Relaxed structures: Fm-3m Al(111) on P-3m1 Co2AlSi2(0001)

13 cells of Al(111) on 7 of Co2AlSi2(0001), with [4-1-3] along [5-4-10]; the film is strained by +1.3% and +1.3% in the plane and −0.9% along its normal. The learned potential PET-MAD placed the film on the substrate, for up to three pairs of terminations. DFT then relaxed up to 6 Å on each side of the interface, with the rest of the substrate held and the rest of the film rigid, and the same atoms of each slab alone.

The interface (Al99Co42Si42), relaxed in r2SCAN+rVV10:
183
Lattice="-1.9419 10.0906 0 -7.7678 -6.7271 0 0 0 40.32" pbc="T T F"
Si -7.768 -4.48 7.41
Si -5.826 -1.116 7.41
Si -1.942 -1.116 7.41
Si -7.768 2.247 7.41
Si -3.884 2.247 7.41
Si -5.826 5.611 7.41
Si -1.942 5.611 7.41
Co -7.766 -2.237 8.154
Co -3.882 -2.237 8.154
Co -5.824 1.126 8.154
Co -1.94 1.126 8.154
Co -7.766 4.49 8.154
Co -3.882 4.49 8.154
Co -1.94 7.853 8.154
Al -7.768 -6.721 8.823
Al -5.826 -3.358 8.823
Al -7.768 0.006 8.823
Al -3.884 0.006 8.823
Al -5.826 3.369 8.823
Al -1.942 3.369 8.823
Al -3.884 6.733 8.823
Co -7.768 -4.479 9.698
Co -5.826 -1.116 9.698
Co -1.942 -1.116 9.698
Co -7.768 2.248 9.698
Co -3.884 2.248 9.698
Co -5.826 5.611 9.698
Co -1.942 5.611 9.698
Si -7.768 -2.237 10.489
Si -3.884 -2.237 10.489
Si -5.826 1.126 10.489
Si -1.942 1.126 10.489
Si -7.768 4.49 10.489
Si -3.884 4.49 10.489
Si -1.942 7.853 10.489
Si -7.769 -4.483 11.924
Si -5.827 -1.119 11.924
Si -1.943 -1.119 11.924
Si -7.769 2.244 11.924
Si -3.885 2.244 11.924
Si -5.827 5.608 11.924
Si -1.943 5.608 11.924
Co -7.768 -2.242 12.76
Co -3.884 -2.242 12.76
Co -5.826 1.121 12.76
Co -1.942 1.121 12.76
Co -7.768 4.485 12.76
Co -3.884 4.485 12.76
Co -1.942 7.848 12.76
Al -5.826 -3.363 13.502
Al -7.768 0 13.502
Al -3.884 0 13.502
Al 0 0 13.502
Al -5.826 3.364 13.502
Al -1.942 3.364 13.502
Al -3.884 6.727 13.502
Co -7.768 -4.485 14.243
Co -5.826 -1.121 14.243
Co -1.942 -1.121 14.243
Co -7.768 2.242 14.243
Co -3.884 2.242 14.243
Co -5.826 5.606 14.243
Co -1.942 5.606 14.243
Si -3.873 -2.255 15.084
Si -7.764 -2.246 15.057
Si -5.825 1.127 15.093
Si -1.954 1.117 15.085
Si -7.758 4.481 15.091
Si -3.888 4.475 15.094
Si -1.935 7.858 15.083
Si -7.78 -4.487 16.457
Si -5.819 -1.141 16.457
Si -1.941 -1.129 16.509
Si -3.897 2.23 16.511
Si -7.763 2.253 16.512
Si -5.817 5.589 16.512
Si -1.931 5.61 16.457
Co -3.87 -2.284 17.332
Co -7.772 -2.245 17.26
Co -1.987 1.121 17.335
Co -1.921 7.88 17.329
Co -5.811 1.148 17.364
Co -7.751 4.456 17.36
Co -3.918 4.477 17.368
Al -5.81 -3.395 18.007
Al -7.755 0.025 18.003
Al -5.823 3.359 18.042
Al -1.98 3.353 18.017
Al -3.88 0.011 18.119
Al -3.896 6.724 18.111
Al -1.94 10.077 18.113
Co -7.797 -4.453 18.738
Co -5.843 -1.173 18.742
Co -1.892 5.609 18.738
Co -1.944 -1.126 18.86
Co -7.706 2.267 19.119
Co -5.832 5.531 19.15
Co -3.951 2.28 19.205
Si -7.766 -2.246 19.5
Si -3.967 -2.245 19.594
Si -5.859 0.93 19.617
Si -1.898 1.19 19.601
Si -7.919 4.588 19.617
Si -3.71 4.573 19.625
Si -1.903 7.78 19.59
Al -5.815 3.363 20.923
Al -7.86 -4.096 21.234
Al -6.106 -1.394 21.238
Al -1.544 5.496 21.235
Al -4.981 -4.069 21.478
Al -7.583 1.077 21.467
Al -2.948 3.01 21.493
Al -4.484 0.868 21.668
Al -8.636 3.491 21.705
Al -4.3 5.748 21.706
Al -3.373 -1.69 21.85
Al -1.692 0.424 21.868
Al -2.653 8.007 21.857
Al -6.426 -3.162 23.703
Al -7.63 -0.626 23.689
Al -1.456 3.798 23.718
Al -5.977 1.776 23.773
Al -4.346 4.038 23.807
Al -7.119 4.334 23.818
Al -7.994 -5.445 23.913
Al -4.857 -0.827 23.876
Al -3.117 1.535 23.901
Al -8.766 1.97 23.918
Al -2.668 6.309 23.901
Al -5.561 6.644 23.91
Al -1.933 -1.11 24.031
Al -6.555 -4.803 26.148
Al -4.912 -2.475 26.148
Al -7.75 -2.216 26.148
Al -3.269 -0.146 26.148
Al -6.107 0.112 26.148
Al -8.945 0.371 26.148
Al -1.626 2.182 26.148
Al -4.464 2.441 26.148
Al -7.302 2.7 26.148
Al -2.821 4.77 26.148
Al -5.659 5.028 26.148
Al -4.016 7.357 26.148
Al -2.373 9.685 26.148
Al -5.061 -4.114 28.424
Al -7.9 -3.855 28.424
Al -3.418 -1.785 28.424
Al -6.256 -1.526 28.424
Al -1.775 0.544 28.424
Al -4.613 0.802 28.424
Al -7.452 1.061 28.424
Al -2.97 3.131 28.424
Al -5.808 3.39 28.424
Al -8.647 3.648 28.424
Al -1.327 5.46 28.424
Al -4.165 5.718 28.424
Al -2.522 8.047 28.424
Al -6.403 -3.165 30.697
Al -1.922 -1.096 30.697
Al -4.76 -0.837 30.697
Al -7.598 -0.578 30.697
Al -0.278 1.233 30.697
Al -3.117 1.492 30.697
Al -5.955 1.75 30.697
Al -8.793 2.009 30.697
Al -1.473 3.82 30.697
Al -4.312 4.079 30.697
Al -7.15 4.338 30.697
Al -2.668 6.408 30.697
Al -5.507 6.666 30.697
Al -6.551 -4.81 32.997
Al -4.908 -2.481 32.997
Al -7.746 -2.222 32.997
Al -3.265 -0.152 32.997
Al -6.103 0.106 32.997
Al -8.941 0.365 32.997
Al -1.622 2.176 32.997
Al -4.46 2.435 32.997
Al -7.298 2.694 32.997
Al -2.817 4.763 32.997
Al -5.655 5.022 32.997
Al -4.012 7.351 32.997
Al -2.369 9.68 32.997

The strained slab of Fm-3m Al(111) alone (Al78), relaxed in r2SCAN+rVV10:
78
Lattice="-1.9419 10.0906 0 -7.7678 -6.7271 0 0 0 25.6" pbc="T T F"
Al -5.06 -4.133 7.073
Al -7.899 -3.874 7.073
Al -3.417 -1.805 7.073
Al -6.255 -1.546 7.073
Al -1.774 0.524 7.073
Al -4.612 0.783 7.073
Al -7.45 1.042 7.073
Al -2.969 3.111 7.073
Al -5.807 3.37 7.073
Al -8.646 3.629 7.074
Al -1.326 5.44 7.073
Al -4.164 5.699 7.074
Al -2.521 8.027 7.074
Al -6.417 -3.182 9.395
Al -1.936 -1.112 9.395
Al -4.774 -0.853 9.395
Al -7.612 -0.594 9.395
Al -0.292 1.217 9.395
Al -3.131 1.476 9.395
Al -5.969 1.734 9.395
Al -8.807 1.993 9.395
Al -1.487 3.804 9.395
Al -4.326 4.063 9.395
Al -7.164 4.322 9.395
Al -2.683 6.392 9.395
Al -5.521 6.65 9.395
Al -6.558 -4.822 11.662
Al -4.915 -2.493 11.662
Al -7.753 -2.235 11.662
Al -3.272 -0.165 11.662
Al -6.11 0.094 11.662
Al -8.948 0.353 11.662
Al -1.628 2.164 11.662
Al -4.466 2.422 11.662
Al -7.305 2.681 11.662
Al -2.823 4.751 11.662
Al -5.662 5.01 11.662
Al -4.018 7.338 11.662
Al -2.375 9.667 11.662
Al -5.064 -4.132 13.938
Al -7.902 -3.873 13.938
Al -3.421 -1.804 13.938
Al -6.259 -1.545 13.938
Al -1.778 0.525 13.938
Al -4.616 0.784 13.938
Al -7.454 1.043 13.938
Al -2.973 3.112 13.938
Al -5.811 3.371 13.938
Al -8.649 3.63 13.938
Al -1.329 5.441 13.938
Al -4.168 5.7 13.938
Al -2.525 8.028 13.938
Al -6.405 -3.184 16.211
Al -1.924 -1.114 16.211
Al -4.762 -0.855 16.211
Al -7.6 -0.597 16.211
Al -0.281 1.214 16.211
Al -3.119 1.473 16.211
Al -5.957 1.732 16.211
Al -8.796 1.991 16.211
Al -1.476 3.802 16.211
Al -4.314 4.06 16.211
Al -7.152 4.319 16.211
Al -2.671 6.389 16.211
Al -5.509 6.648 16.211
Al -6.554 -4.828 18.511
Al -4.91 -2.5 18.511
Al -7.749 -2.241 18.511
Al -3.267 -0.171 18.511
Al -6.106 0.088 18.511
Al -8.944 0.347 18.511
Al -1.624 2.158 18.511
Al -4.462 2.416 18.511
Al -7.301 2.675 18.511
Al -2.819 4.745 18.511
Al -5.657 5.004 18.511
Al -4.014 7.332 18.511
Al -2.371 9.661 18.511
